Relaxed structures: CaLa2Se4

One point defect at a time was put into CaLa2Se4: La vacancy (site 2 of 2); H interstitial. The perfect cell has 28 atoms. Its lattice was held, and the atoms relaxed.

CaLa2Se4 (P2/m), relaxed in r2SCAN+D4:
{"group": "P2/m", "cell": {"a": 7.17, "b": 4.359, "c": 7.461, "beta": 108.84}, "sites": [["Ca", "1a", 0, 0, 0], ["La", "1e", 0.5, 0.5, 0], ["La", "1g", 0.5, 0, 0.5], ["Se", "2m", 0.2602, 0, 0.7609], ["Se", "2n", 0.2458, 0.5, 0.2514]]}

A neutral La vacancy (site 2 of 2) in CaLa2Se4 (P2/m), 28-atom cell, relaxed in r2SCAN:
{"group": "C2/m", "cell": {"a": 17.135, "b": 8.747, "c": 11.944, "beta": 92.25}, "sites": [["Ca", "2c", 0, 0, 0.5], ["Ca", "2d", 0, 0.5, 0.5], ["Ca", "4i", 0.2382, 0, 0.0096], ["La", "2b", 0, 0.5, 0], ["La", "4i", 0.2492, 0.5, 0.4957], ["La", "8j", 0.1201, 0.2491, 0.7561], ["Se", "4i", 0.0021, 0.5, 0.746], ["Se", "4i", 0.0056, 0, 0.7388], ["Se", "4i", 0.2389, 0, 0.755], ["Se", "4i", 0.2416, 0.5, 0.7427], ["Se", "8j", 0.1255, 0.2513, 0.5003], ["Se", "8j", 0.1324, 0.2709, 0.002]]}

A neutral La vacancy (site 2 of 2) in CaLa2Se4 (P2/m), 28-atom cell, relaxed in PBEsol:
{"group": "C2/m", "cell": {"a": 16.861, "b": 8.635, "c": 11.791, "beta": 92.52}, "sites": [["Ca", "2c", 0, 0, 0.5], ["Ca", "2d", 0, 0.5, 0.5], ["Ca", "4i", 0.2382, 0, 0.0099], ["La", "2b", 0, 0.5, 0], ["La", "4i", 0.2488, 0.5, 0.4946], ["La", "8j", 0.12, 0.2489, 0.7559], ["Se", "4i", 0.0009, 0.5, 0.7461], ["Se", "4i", 0.0043, 0, 0.7395], ["Se", "4i", 0.24, 0, 0.756], ["Se", "4i", 0.2419, 0.5, 0.7419], ["Se", "8j", 0.1254, 0.2507, 0.4996], ["Se", "8j", 0.1325, 0.271, 0.003]]}

A neutral La vacancy (site 2 of 2) in CaLa2Se4 (P2/m), 28-atom cell, relaxed in r2SCAN+D4:
{"group": "C2/m", "cell": {"a": 17.032, "b": 8.719, "c": 11.901, "beta": 92.41}, "sites": [["Ca", "2c", 0, 0, 0.5], ["Ca", "2d", 0, 0.5, 0.5], ["Ca", "4i", 0.2386, 0, 0.0095], ["La", "2b", 0, 0.5, 0], ["La", "4i", 0.249, 0.5, 0.4954], ["La", "8j", 0.1195, 0.2482, 0.7564], ["Se", "4i", 0.001, 0.5, 0.7458], ["Se", "4i", 0.0033, 0, 0.7397], ["Se", "4i", 0.2398, 0, 0.7553], ["Se", "4i", 0.2414, 0.5, 0.7429], ["Se", "8j", 0.1251, 0.2509, 0.5], ["Se", "8j", 0.1321, 0.2695, 0.0029]]}

A neutral H interstitial in CaLa2Se4 (P2/m), 28-atom cell, relaxed in r2SCAN:
29
Lattice="0 8.747 0 -5.1528 4.3735 -6.8446 -9.817 0 6.8028" pbc="T T T"
Se -7.561 4.437 -5.073
Se -7.585 8.81 -5.149
La -10.074 4.437 -3.386
La -6.293 6.533 -3.41
La -6.293 11.088 -3.41
La -10.151 8.81 -3.274
Se -5.155 8.81 -1.901
Se -5.039 4.437 -1.757
Se -1.325 2.264 -1.715
Se -8.744 6.626 -1.681
Se -1.325 6.609 -1.715
Se -8.744 10.995 -1.681
Ca -0.034 0.063 -0.037
Ca -7.448 4.437 0.026
Ca -7.434 8.81 -0.003
H -3.276 4.437 0.481
Se -13.703 6.627 1.611
Se -13.703 10.994 1.611
Se -6.141 2.271 1.709
Se -9.848 4.437 1.718
Se -6.141 6.602 1.709
Se -9.869 8.81 1.719
La -12.347 4.437 3.287
La -12.394 8.81 3.324
La -8.663 2.233 3.368
La -8.663 6.64 3.368
Se -7.451 0.063 5.031
Se -7.466 4.437 5.051
Ca -9.768 4.437 6.741

A neutral H interstitial in CaLa2Se4 (P2/m), 28-atom cell, relaxed in PBEsol:
29
Lattice="0 8.6353 0 -5.0867 4.3177 -6.7233 -9.7067 0 6.694" pbc="T T T"
Se -7.488 4.38 -4.98
La -9.947 4.38 -3.286
La -6.216 6.457 -3.348
La -6.216 10.939 -3.348
La -10.017 8.698 -3.187
Se -5.064 8.698 -1.855
Se -1.33 2.234 -1.697
Se -4.944 4.38 -1.704
Se -1.33 6.527 -1.697
Se -8.631 6.541 -1.616
Se -8.631 10.854 -1.616
Ca -0.059 0.062 -0.044
Ca -7.329 4.38 0.044
Ca -7.316 8.698 0.017
H -3.295 4.38 0.421
Se -13.545 6.541 1.57
Se -13.545 10.854 1.57
Se -6.045 2.242 1.7
Se -9.73 4.38 1.675
Se -2.434 4.38 1.66
Se -6.045 6.518 1.7
Se -9.75 8.698 1.677
La -12.207 4.38 3.217
La -12.249 8.698 3.248
La -8.56 2.207 3.32
La -8.56 6.554 3.32
Se -7.365 0.062 4.974
Se -7.384 4.38 4.993
Ca -9.697 4.38 6.626

A neutral H interstitial in CaLa2Se4 (P2/m), 28-atom cell, relaxed in r2SCAN+D4:
29
Lattice="0 8.7189 0 -5.1319 4.3595 -6.7962 -9.7907 0 6.765" pbc="T T T"
Se -7.542 4.423 -5.044
La -6.27 6.514 -3.384
La -6.27 11.05 -3.384
La -10.037 4.423 -3.348
La -10.113 8.782 -3.238
Se -5.126 8.782 -1.872
Se -1.326 2.257 -1.7
Se -5.012 4.423 -1.732
Se -8.712 6.605 -1.65
Se -1.326 6.588 -1.7
Se -8.712 10.96 -1.65
Ca -0.041 0.063 -0.039
Ca -7.415 4.423 0.033
Ca -7.401 8.782 0.007
H -3.287 4.423 0.465
Se -13.661 6.606 1.598
Se -13.661 10.958 1.598
Se -6.115 2.264 1.7
Se -9.82 4.423 1.699
Se -2.436 4.423 1.677
Se -6.115 6.581 1.7
Se -9.84 8.782 1.7
La -12.311 4.423 3.265
La -12.356 8.782 3.305
La -8.637 2.227 3.353
La -8.637 6.619 3.353
Se -7.427 0.063 5.018
Se -7.443 4.423 5.038
Ca -9.754 4.423 6.703
